Relaxed surfaces of Sn3WO6 (C2/c)

Miller indices refer to the conventional cell with roughly a = 13.1 Å, b = 8.1 Å, c = 14.1 Å, beta = 111.4°. A slab's termination, or an adsorbate's site, needn't be the most stable one. Unless it was free, the lattice is the bulk crystal's, which may come from another functional.

A (001) slab (24 O, 12 Sn and 4 W atoms), relaxed in r2SCAN:
40
Lattice="7.631 0 0 -3.3583 6.8523 0 0 0 26.9028" pbc="T T F"
O 2.761 1.588 7.405
O 4.901 0.342 8.749
Sn 6.862 1.106 8.676
Sn -2.133 4.868 8.757
Sn 1.701 5.087 8.84
W 3.279 1.479 9.024
O 4.58 2.855 9.255
O 3.705 5.839 9.448
O -0.843 6.68 9.671
O 1.953 2.506 9.846
O 6.68 1.752 10.652
O -1.613 4.401 10.77
O 1.403 5.134 11.007
O 4.071 1.313 11.34
W 5.292 2.714 11.415
Sn -0.405 6.14 11.691
Sn 1.699 3.013 11.848
O 3.656 3.826 11.767
Sn 3.373 5.892 11.781
O 5.866 2.738 13.081
O 2.032 5.129 13.822
Sn 4.112 1.508 15.055
O 3.98 3.624 15.136
Sn -1.67 4.278 15.122
Sn 0.215 0.995 15.212
W 2.263 4.603 15.487
O 1.542 2.89 15.563
O 6.146 2.176 15.896
O 3.458 5.997 16.133
O 0.788 5.426 16.251
O 3.545 1.513 17.057
O 0.893 0.839 17.232
O -1.864 4.554 17.455
O 2.702 4.026 17.648
W 2.039 2.252 17.879
Sn 5.974 2.423 18.063
Sn 4.106 5.736 18.146
O 0.304 3.208 18.153
Sn 0.127 5.305 18.226
O 2.365 1.835 19.498

A (110) slab (48 O, 24 Sn and 8 W atoms), relaxed in r2SCAN with the first 28 atoms held:
80
Lattice="7.631 0 0 -3.3226 13.2279 0 0 0 28.3151" pbc="T T F"
O 2.391 0.15 11.769
O 0.283 4.928 11.811
Sn 0.458 7.187 12.002
W 4.402 6.832 12.195
O -1.815 10.699 12.188
Sn 2.261 3.964 12.341
Sn 6.235 3.996 12.809
O 2.916 5.915 12.794
O 0.554 11.524 12.926
O 4.126 8.37 12.982
O 5.575 5.941 13.43
O 3.614 11.159 13.659
Sn 3.395 0.183 13.826
Sn 7.258 0.142 14.08
Sn -2.035 10.303 14.236
Sn 1.828 10.262 14.489
O -1.714 12.514 14.656
O -0.352 4.504 14.885
O 1.097 2.075 15.333
O 1.346 12.149 15.389
O 2.307 4.529 15.521
Sn -1.012 6.448 15.507
Sn 2.962 6.48 15.974
W 0.821 3.613 16.12
O 3.716 12.973 16.127
Sn 4.765 3.258 16.313
O 4.94 5.517 16.504
O 2.831 10.295 16.546
Sn 3.963 1.628 7.672
O 2.94 5.887 8.241
Sn 3.68 12.517 8.347
O 0.972 0.598 8.419
O 5.652 0.85 8.622
O 4.511 3.506 8.562
O 5.628 6 8.815
Sn 2.381 7.796 8.895
Sn -1.246 7.921 9.293
W 4.165 5.054 9.362
O 3.191 1.262 9.58
Sn 0.521 4.583 9.593
O 0.667 6.897 9.813
O -1.257 11.746 9.827
W 1.472 0.682 10.216
O 2.483 4.457 10.311
O 3.657 7.114 10.454
O 1.366 12.113 10.493
O 4.092 12.833 10.559
Sn 5.15 0.919 10.668
O 0.767 2.207 10.748
O 0.333 9.558 10.779
O 4.859 4.879 11.131
W -0.12 11.226 11.136
O -1.526 7.396 11.297
Sn 3.885 10.783 11.398
Sn -1.985 12.89 16.917
O 6.749 3.049 17.019
O 0.364 5.566 17.184
W 2.02 12.446 17.18
O 4.89 0.887 17.536
O 4.455 8.238 17.567
Sn 0.073 9.525 17.647
O -2.192 10.839 17.756
O 0.535 11.559 17.823
O 1.566 3.331 17.861
O 2.74 5.988 18.004
W 3.751 9.762 18.099
O 4.555 3.547 18.502
O 3.157 11.926 18.489
Sn 4.702 5.861 18.722
O 2.031 9.183 18.736
Sn 6.469 2.524 19.023
W 1.058 5.39 18.953
Sn 2.841 2.649 19.42
O -0.405 4.445 19.5
O -0.429 9.595 19.693
O 0.712 6.939 19.753
O 4.25 9.846 19.896
Sn -1.78 11.156 19.968
O 2.283 4.558 20.074
Sn 1.26 8.816 20.643
